Relaxed structures from a DFT study of the Σ7 (321)[-111] symmetric tilt grain boundary in rock-salt TiN

They can include metastable forms and reference structures, such as a clean host or a free molecule. Learned potentials proposed many of the starting structures, and made any amorphous part.

The cleaved cell (44 N and 44 Ti atoms, net moment 1.3 μB), relaxed in r2SCAN:
88
Lattice="4.8869 4.5713 0 -2.4434 4.5713 0 0 0 38.7566" pbc="T T F"
N 1.045 4.98 6.658
Ti -0.023 3.451 7.275
Ti 0.029 6.201 7.733
N 3.677 6.415 7.656
Ti 2.461 4.9 8.011
N -1.176 4.684 8.227
N 1.244 3.061 8.729
Ti 2.516 7.675 8.836
Ti 0.034 1.366 9.297
N 1.255 6.002 9.285
N 3.661 4.384 9.842
Ti 0.07 4.341 9.922
Ti 2.457 2.78 10.411
N -1.205 2.748 10.465
N -1.197 5.69 11.016
Ti 2.475 5.669 10.966
N 1.259 4.052 11.609
Ti 2.448 8.652 11.607
N 1.246 6.989 12.134
Ti 0.015 2.425 12.18
Ti 0.009 5.367 12.702
N 3.683 5.36 12.701
N -1.194 3.73 13.292
Ti 2.478 3.732 13.302
N 1.242 2.091 13.827
Ti 2.487 6.65 13.812
Ti 0.028 0.453 14.409
N 1.252 5.034 14.414
Ti 0.046 3.39 15.001
N 1.245 7.97 14.966
Ti 0.006 6.328 15.492
N 3.705 6.332 15.545
N -1.183 4.71 16.127
Ti 2.465 4.754 16.172
Ti 2.47 7.64 16.629
N 1.253 3.071 16.651
N 1.275 6.004 17.237
Ti 0.007 1.468 17.322
N 3.713 4.392 17.849
Ti 0.126 4.364 17.887
N -1.218 2.73 18.212
Ti 2.483 2.69 18.183
N -1.043 5.633 19.156
N 1.384 4.041 19.426
Ti 2.744 5.684 19.398
Ti 2.616 8.573 19.399
N -1.261 2.779 20.658
Ti 2.484 2.847 20.701
Ti 0.095 4.409 20.947
N 3.68 4.46 20.99
N 1.189 6.071 21.629
Ti -0.129 1.536 21.665
N 1.173 3.14 22.194
Ti 2.405 7.713 22.225
N -1.247 4.784 22.736
Ti 2.367 4.823 22.715
N 3.633 6.402 23.338
Ti -0.078 6.405 23.363
Ti -0.027 3.481 23.852
N 3.616 3.471 23.893
Ti -0.035 0.515 24.465
N 1.173 5.104 24.46
N 1.169 2.168 25.037
Ti 2.411 6.721 25.042
N -1.271 3.801 25.591
Ti 2.428 3.792 25.568
Ti -0.06 5.425 26.179
N 3.623 5.424 26.171
Ti -0.052 2.502 26.705
N 1.189 7.062 26.688
N 1.174 4.119 27.294
Ti 2.389 8.7 27.317
N 1.184 1.17 27.857
Ti 2.362 5.781 27.854
N -1.273 2.824 28.425
Ti 2.421 2.78 28.352
N 3.616 4.443 28.963
Ti -0.069 4.419 29.118
Ti -0.01 1.574 29.513
N 1.158 6.084 29.582
N 1.202 3.134 30.101
Ti 2.504 7.603 30.211
Ti 2.457 4.706 30.493
N -1.3 4.816 30.753
Ti -0.076 6.568 31.112
N 3.594 6.283 31.213
N 3.542 3.497 31.759
Ti -0.218 0.458 32.099
